Relaxed crystal structures

BiBr (C2/m), relaxed in PBE:
{"group": "C2/m", "cell": {"a": 15.003, "b": 4.272, "c": 21.823, "beta": 110.24}, "sites": [["Bi", "4i", 0.0724, 0, 0.3566], ["Bi", "4i", 0.1757, 0, 0.994], ["Bi", "4i", 0.1811, 0, 0.505], ["Bi", "4i", 0.2108, 0, 0.1416], ["Br", "4i", 0.1449, 0, 0.8191], ["Br", "4i", 0.3204, 0, 0.6804], ["Br", "4i", 0.4568, 0, 0.3842], ["Br", "4i", 0.4331, 0, 0.8904]]}

RuBi4Br2 (I4/m), relaxed in PBE:
{"group": "I4/m", "cell": {"a": 12.179, "c": 6.87}, "sites": [["Ru", "4e", 0, 0, 0.209], ["Bi", "8h", 0.0749, 0.1816, 0], ["Bi", "8h", 0.1653, 0.0603, 0.5], ["Br", "8h", 0.3182, 0.1348, 0]]}

OsBi4Br2 (I4/m), relaxed in PBE:
{"group": "I4/m", "cell": {"a": 12.178, "c": 6.945}, "sites": [["Os", "4e", 0, 0, 0.2075], ["Bi", "8h", 0.0747, 0.1831, 0], ["Bi", "8h", 0.164, 0.0617, 0.5], ["Br", "8h", 0.3184, 0.1362, 0]]}

IrBi4Br2 (I4/m), relaxed in PBE:
{"group": "I4/m", "cell": {"a": 12.543, "c": 6.712}, "sites": [["Ir", "4e", 0, 0, 0.2095], ["Bi", "8h", 0.068, 0.1815, 0], ["Bi", "8h", 0.1599, 0.0698, 0.5], ["Br", "8h", 0.3112, 0.1383, 0]]}

Bi3IrBr2 (Cmcm), relaxed in PBE:
{"group": "Cmcm", "cell": {"a": 13.941, "b": 13.065, "c": 4.333}, "sites": [["Ir", "4c", 0, 0.0763, 0.25], ["Bi", "4c", 0, 0.2832, 0.25], ["Bi", "8g", 0.1303, 0.902, 0.25], ["Br", "8g", 0.1445, 0.6512, 0.25]]}

IrSnBi3Br2 (C2/m), relaxed in PBE:
{"group": "I2/m", "cell": {"a": 12.225, "b": 6.767, "c": 12.037, "beta": 90.25}, "sites": [["Ir", "4g", 0, 0.2099, 0], ["Sn", "4i", 0.0789, 0, 0.1908], ["Bi", "4i", 0.8192, 0, 0.0769], ["Bi", "4i", 0.166, 0.5, 0.0643], ["Bi", "4i", 0.9429, 0.5, 0.1691], ["Br", "4i", 0.3197, 0, 0.128], ["Br", "4i", 0.8617, 0, 0.3212]]}

IrPbBi3Br2 (C2/m), relaxed in PBE:
{"group": "I2/m", "cell": {"a": 12.69, "b": 6.756, "c": 11.902, "beta": 88.83}, "sites": [["Ir", "4g", 0, 0.2112, 0], ["Pb", "4i", 0.0755, 0, 0.2035], ["Bi", "4i", 0.8256, 0, 0.0768], ["Bi", "4i", 0.1574, 0.5, 0.0667], ["Bi", "4i", 0.9395, 0.5, 0.171], ["Br", "4i", 0.3097, 0, 0.13], ["Br", "4i", 0.8577, 0, 0.3266]]}

IrSnBi3Br2 (Cm), relaxed in PBE:
{"group": "Im", "cell": {"a": 12.079, "b": 6.77, "c": 12.166, "beta": 90.04}, "sites": [["Ir", "4b", 0, 0.2101, 0], ["Sn", "2a", 0.0741, 0, 0.1892], ["Sn", "2a", 0.8129, 0, 0.0818], ["Bi", "2a", 0.9193, 0, 0.8185], ["Bi", "2a", 0.1859, 0, 0.9274], ["Bi", "2a", 0.1665, 0.5, 0.0606], ["Bi", "2a", 0.9368, 0.5, 0.1648], ["Bi", "2a", 0.8307, 0.5, 0.9381], ["Bi", "2a", 0.06, 0.5, 0.8313], ["Br", "2a", 0.3244, 0, 0.1259], ["Br", "2a", 0.8635, 0, 0.3222], ["Br", "2a", 0.6795, 0, 0.8589], ["Br", "2a", 0.131, 0, 0.6836]]}

BiRuBr (P63/m), relaxed in PBE:
{"group": "P6_3/m", "cell": {"a": 12.009, "c": 4.305}, "sites": [["Ru", "6h", 0.1084, 0.9688, 0.75], ["Bi", "6h", 0.2412, 0.9241, 0.25], ["Br", "6h", 0.4786, 0.1264, 0.75]]}

IrGeBi3Br2 (Cm), relaxed in PBE:
{"group": "Im", "cell": {"a": 12.012, "b": 6.739, "c": 11.889, "beta": 89.64}, "sites": [["Ir", "4b", 0, 0.2076, 0], ["Ge", "2a", 0.0651, 0, 0.1733], ["Ge", "2a", 0.8312, 0, 0.0764], ["Bi", "2a", 0.9176, 0, 0.8132], ["Bi", "2a", 0.1884, 0, 0.9236], ["Bi", "2a", 0.1677, 0.5, 0.062], ["Bi", "2a", 0.9382, 0.5, 0.1691], ["Bi", "2a", 0.8305, 0.5, 0.9386], ["Bi", "2a", 0.0622, 0.5, 0.8267], ["Br", "2a", 0.3201, 0, 0.1285], ["Br", "2a", 0.8693, 0, 0.3104], ["Br", "2a", 0.6816, 0, 0.8643], ["Br", "2a", 0.1315, 0, 0.6749]]}

OsBi2Sb2Br2 (I4/m), relaxed in PBE:
{"group": "I4/m", "cell": {"a": 12.01, "c": 6.847}, "sites": [["Os", "4e", 0, 0, 0.2098], ["Bi", "8h", 0.079, 0.1859, 0], ["Sb", "8h", 0.159, 0.0577, 0.5], ["Br", "8h", 0.322, 0.133, 0]]}

Bi2NbBr2 (Immm), relaxed in PBE:
{"group": "Immm", "cell": {"a": 10.142, "b": 11.983, "c": 6.103}, "sites": [["Nb", "4i", 0, 0, 0.2507], ["Bi", "8n", 0.1466, 0.1807, 0], ["Br", "4f", 0.2251, 0, 0.5], ["Br", "4h", 0, 0.1908, 0.5]]}

Bi2NbBr2 (I4/mmm), relaxed in PBE:
{"group": "I4/mmm", "cell": {"a": 10.42, "c": 7.297}, "sites": [["Nb", "4e", 0, 0, 0.3082], ["Bi", "8h", 0.1442, 0.1442, 0], ["Br", "8j", 0.2207, 0, 0.5]]}

Bi2WBr2 (I4/mmm), relaxed in PBE:
{"group": "I4/mmm", "cell": {"a": 10.611, "c": 6.922}, "sites": [["W", "4e", 0, 0, 0.3013], ["Bi", "8h", 0.1431, 0.1431, 0], ["Br", "8j", 0.2146, 0, 0.5]]}
